Relaxed surfaces of Ac5Si2Mg2AlN10 (P21/m)

Miller indices refer to the conventional cell with roughly a = 8.0 Å, b = 5.8 Å, c = 13.4 Å, beta = 108.2°. A slab's termination, or an adsorbate's site, needn't be the most stable one. Unless it was free, the lattice is the bulk crystal's, which may come from another functional.

A (001) slab (10 Ac, 2 Al, 4 Mg, 20 N and 4 Si atoms), relaxed in r2SCAN+rVV10:
40
Lattice="5.7926 0 0 0 7.8687 0 0 0 27.7117" pbc="T T F"
Mg 4.344 6.487 8.123
Ac 4.344 3.049 8.439
N 4.344 0.563 8.773
N 0.032 5.362 8.767
N 2.864 5.362 8.767
N 1.448 2.812 9.023
Ac 1.448 7.677 9.008
Si 1.448 4.539 9.364
Si 4.344 0.756 10.54
Ac 4.344 5.387 10.986
N 4.344 2.519 11.058
N 1.448 4.837 11.221
N 2.962 7.818 11.186
N 5.727 7.818 11.186
Ac 1.448 2.195 11.482
Mg 1.448 6.837 12.072
Al 4.344 2.996 13.089
N 4.344 4.886 13.525
Ac 4.344 7.718 13.613
N 0 2.135 13.856
N 2.896 2.135 13.856
Ac 1.448 4.421 14.098
N 1.448 7.253 14.187
Al 1.448 1.274 14.622
Mg 4.344 5.302 15.64
Ac 4.344 2.075 16.23
N 0.065 4.321 16.525
N 2.831 4.321 16.525
N 4.344 7.302 16.491
N 1.448 1.751 16.654
Ac 1.448 6.752 16.725
Si 1.448 3.514 17.171
Si 4.344 7.6 18.348
N 4.344 1.458 18.689
Ac 4.344 4.462 18.703
N 1.448 3.707 18.939
N 2.929 6.776 18.944
N 5.76 6.776 18.944
Ac 1.448 1.221 19.273
Mg 1.448 5.652 19.588

A (001) slab (20 Ac, 4 Al, 8 Mg, 40 N and 8 Si atoms), relaxed in r2SCAN+rVV10 with the first 48 atoms held:
80
Lattice="5.7926 0 0 0 7.8687 0 0 0 40.6083" pbc="T T F"
Al 4.344 2.986 13.054
N 4.344 4.88 13.518
Ac 4.344 7.737 13.6
N 0 2.135 13.856
N 2.896 2.135 13.856
Ac 1.448 4.402 14.112
N 1.448 7.259 14.194
Al 1.448 1.284 14.658
Mg 4.344 5.322 15.63
Ac 4.344 2.138 16.188
N 4.344 7.363 16.431
N 0.075 4.351 16.538
N 2.822 4.351 16.538
N 1.448 1.8 16.602
Ac 1.448 6.714 16.736
Si 1.448 3.522 17.206
Si 4.344 7.596 18.22
N 4.344 1.442 18.735
Ac 4.344 4.453 18.698
N 2.983 6.76 18.92
N 5.706 6.76 18.92
N 1.448 3.724 19.014
Ac 1.448 1.094 19.28
Mg 1.448 5.814 19.812
Mg 4.344 2.055 20.797
Ac 4.344 6.775 21.328
N 4.344 4.145 21.594
N 0.086 1.109 21.689
N 2.81 1.109 21.689
Ac 1.448 3.416 21.911
N 1.448 6.426 21.873
Si 1.448 0.273 22.388
Si 4.344 4.346 23.403
Ac 4.344 1.154 23.872
N 4.344 6.069 24.007
N 2.971 3.517 24.07
N 5.718 3.517 24.07
N 1.448 0.506 24.178
Ac 1.448 5.73 24.42
Mg 1.448 2.547 24.978
Al 4.344 6.584 25.95
N 4.344 0.61 26.414
Ac 4.344 3.467 26.497
N 0 5.734 26.752
N 2.896 5.734 26.752
Ac 1.448 0.132 27.008
N 1.448 2.989 27.091
Al 1.448 4.883 27.554
Mg 4.344 6.482 8.117
Ac 4.344 3.05 8.435
N 4.344 0.559 8.769
N 0.032 5.357 8.764
N 2.865 5.357 8.764
N 1.448 2.807 9.024
Ac 1.448 7.675 9.007
Si 1.448 4.535 9.363
Si 4.344 0.753 10.534
Ac 4.344 5.392 10.985
N 4.344 2.516 11.055
N 1.448 4.836 11.217
N 2.96 7.819 11.182
N 5.729 7.819 11.182
Ac 1.448 2.191 11.486
Mg 1.448 6.834 12.079
Mg 4.344 1.035 28.529
Ac 4.344 5.677 29.122
N 0.064 0.05 29.426
N 2.833 0.05 29.426
N 4.344 3.033 29.392
Ac 1.448 2.477 29.623
N 1.448 5.353 29.554
Si 1.448 7.116 30.075
Si 4.344 3.334 31.245
Ac 4.344 0.194 31.601
N 4.344 5.062 31.585
N 2.928 2.512 31.844
N 5.761 2.512 31.844
N 1.448 7.31 31.84
Ac 1.448 4.819 32.174
Mg 1.448 1.387 32.491
